Relaxed surfaces of BiPPb2Sn2Te4 (Cm)

Miller indices refer to the conventional cell with roughly a = 15.2 Å, b = 4.4 Å, c = 11.1 Å, beta = 120.5°. A slab's termination, or an adsorbate's site, needn't be the most stable one. Unless it was free, the lattice is the bulk crystal's, which may come from another functional.

A (31-2) slab (4 Bi, 4 P, 8 Pb, 8 Sn and 16 Te atoms), relaxed in r2SCAN with the first 20 atoms held:
40
Lattice="10.0205 0 0 0.1659 10.1046 0 0 0 24.3873" pbc="T T F"
Te 2.028 3.969 10.405
P 8.031 5.949 10.43
Te 10.036 9.968 10.43
Te 5.944 1.813 10.511
Pb 8.874 2.835 10.471
Sn 0.637 6.732 10.516
Te 4.056 7.847 10.542
Pb 2.861 0.734 10.555
Sn 5.039 4.75 10.611
Bi 7.02 8.549 10.807
Te 8.896 2.776 13.606
Pb 7.9 5.749 13.646
Te 1.055 6.882 13.58
P 7.057 8.862 13.605
Te 2.916 0.656 13.717
Pb 1.887 3.648 13.73
Te 4.97 4.726 13.686
Sn 9.684 9.646 13.691
Sn 4.065 7.664 13.787
Bi 5.88 1.358 13.982
Te 2.957 0.936 7.405
Te 0.94 6.96 7.411
Pb 9.913 9.877 7.396
Sn 5.914 1.665 7.544
Sn 1.443 3.679 7.451
Pb 3.932 7.797 7.474
Te 5.023 4.846 7.596
Te 7.016 8.92 7.6
P 8.934 2.991 7.662
Bi 7.974 5.485 7.746
Pb 6.95 8.642 16.465
P 5.986 1.72 16.639
Sn 8.571 2.526 16.6
Sn 2.806 0.501 16.711
Bi 4.959 4.209 16.658
Pb 0.941 6.634 16.665
Te 7.963 5.787 16.801
Te 4.023 7.751 16.827
Te 10.085 9.879 16.769
Te 2.004 3.684 16.896

A (010) slab (5 Bi, 5 P, 10 Pb, 10 Sn and 20 Te atoms), relaxed in r2SCAN with the first 10 atoms held:
50
Lattice="11.0065 0 0 3.3906 13.2231 0 0 0 23.296" pbc="T T F"
Te 5.266 0.293 11.648
Sn 7.244 2.702 11.648
Te 1.503 2.815 11.648
Pb 3.4 5.314 11.648
P 8.823 5.518 11.648
Sn 10.455 7.722 11.648
Te 5.17 8.059 11.648
Pb 6.854 10.666 11.648
Te 12.493 10.685 11.648
Bi 3.496 12.989 11.648
Te 5.293 0.293 7.219
Te 1.607 2.884 7.197
Te 12.593 10.784 7.211
Sn 7.046 2.535 7.279
Pb 3.337 5.287 7.333
Sn 10.261 7.559 7.316
Te 5.26 8.136 7.291
P 8.866 5.505 7.534
Pb 6.699 10.665 7.528
Bi 14.291 13.035 7.555
Sn 3.217 1.292 9.317
Pb 10.67 4.214 9.272
Sn 3.444 9.407 9.318
Pb 10.56 12.034 9.338
Te 9.027 1.462 9.356
Te 5.379 4.004 9.354
Bi 7.288 6.457 9.447
Te 12.596 6.876 9.357
Te 8.814 9.381 9.4
P 5.026 12.15 9.451
Bi 7.288 6.457 13.849
P 5.026 12.15 13.845
Te 9.027 1.462 13.94
Te 5.379 4.004 13.942
Te 12.596 6.876 13.939
Te 8.814 9.381 13.896
Sn 3.217 1.292 13.979
Pb 10.67 4.214 14.024
Sn 3.444 9.407 13.978
Pb 10.56 12.034 13.958
Bi 14.291 13.035 15.741
P 8.866 5.505 15.762
Pb 6.699 10.665 15.768
Sn 7.046 2.535 16.017
Pb 3.337 5.287 15.963
Sn 10.261 7.559 15.98
Te 5.26 8.136 16.005
Te 5.293 0.293 16.077
Te 1.607 2.884 16.099
Te 12.593 10.784 16.085

A (101) slab (4 Bi, 4 P, 8 Pb, 8 Sn and 16 Te atoms), relaxed in r2SCAN with the first 20 atoms held:
40
Lattice="4.418 0 0 0 22.8395 0 0 0 24.5152" pbc="T T F"
Te 2.209 6.891 10.416
Te 2.209 2.124 10.504
Te 2.209 11.42 10.539
P 2.209 15.991 10.469
Te 2.209 20.441 10.512
Sn 0 22.58 10.492
Pb 0 4.388 10.589
Pb 0 13.644 10.597
Bi 0 17.727 10.648
Sn 0 9.003 10.913
Te 0 22.798 13.602
Te 0 4.487 13.725
P 0 9.058 13.655
Te 0 13.508 13.698
Sn 2.209 15.648 13.678
Te 0 18.031 13.69
Pb 2.209 6.711 13.783
Bi 2.209 10.795 13.834
Pb 2.209 20.295 13.775
Sn 2.209 2.07 14.099
Te 0 4.432 7.449
Sn 2.209 6.484 7.444
Pb 2.209 11.058 7.467
Te 0 13.761 7.467
Te 0 18.238 7.512
Pb 2.209 20.368 7.481
Bi 2.209 1.545 7.613
Te 0 9.006 7.583
Sn 2.209 15.765 7.779
P 0 22.75 7.775
Sn 0 8.697 16.443
P 2.209 2.257 16.726
Bi 0 3.91 16.728
Pb 0 13.339 16.747
Sn 0 17.939 16.706
Pb 0 22.611 16.719
Te 2.209 15.92 16.777
Te 2.209 6.7 16.879
Te 2.209 11.175 16.893
Te 2.209 20.492 16.932

A (201) slab (3 Bi, 3 P, 6 Pb, 6 Sn and 12 Te atoms), relaxed in r2SCAN with the first 10 atoms held:
30
Lattice="4.418 0 0 2.209 16.2228 0 0 0 27.2509" pbc="T T F"
Bi 2.209 3.688 11.716
P 4.418 1.95 11.881
Pb 4.418 15.897 12.468
Te 2.209 13.705 12.847
Te 2.209 9.24 13.617
Sn 4.418 11.408 13.689
Pb 4.418 6.82 14.278
Te 2.209 4.583 14.639
Sn 4.418 2.244 15.096
Te 2.209 0.15 15.535
Bi 4.418 9.663 7.504
P 2.209 8.078 7.767
Pb 4.418 5.644 8.05
Te 2.209 3.529 8.43
Sn 4.418 1.309 9.284
Te 4.418 15.403 9.262
Pb 2.209 13.085 9.875
Te 4.418 10.781 10.297
Sn 2.209 8.4 10.488
Te 4.418 6.31 10.971
Bi 2.209 13.676 16.348
P 4.418 11.96 16.501
Pb 2.209 9.543 16.946
Te 4.418 7.419 17.316
Sn 2.209 5.034 17.62
Te 4.418 3.031 18.041
Pb 2.209 0.527 18.561
Te 2.209 14.656 19.141
Sn 4.418 12.005 19.298
Te 2.209 10.182 19.936
